Relaxed crystal structures

Al2SnSb2 (Pnma), relaxed in HSE06+D3:
{"group": "Pnma", "cell": {"a": 21.779, "b": 4.354, "c": 6.169}, "sites": [["Sn", "4c", 0.0061, 0.25, 0.1361], ["Al", "4c", 0.103, 0.25, 0.3921], ["Sb", "4c", 0.2015, 0.25, 0.1414], ["Al", "4c", 0.2988, 0.25, 0.3973], ["Sb", "4c", 0.3948, 0.25, 0.1359]]}
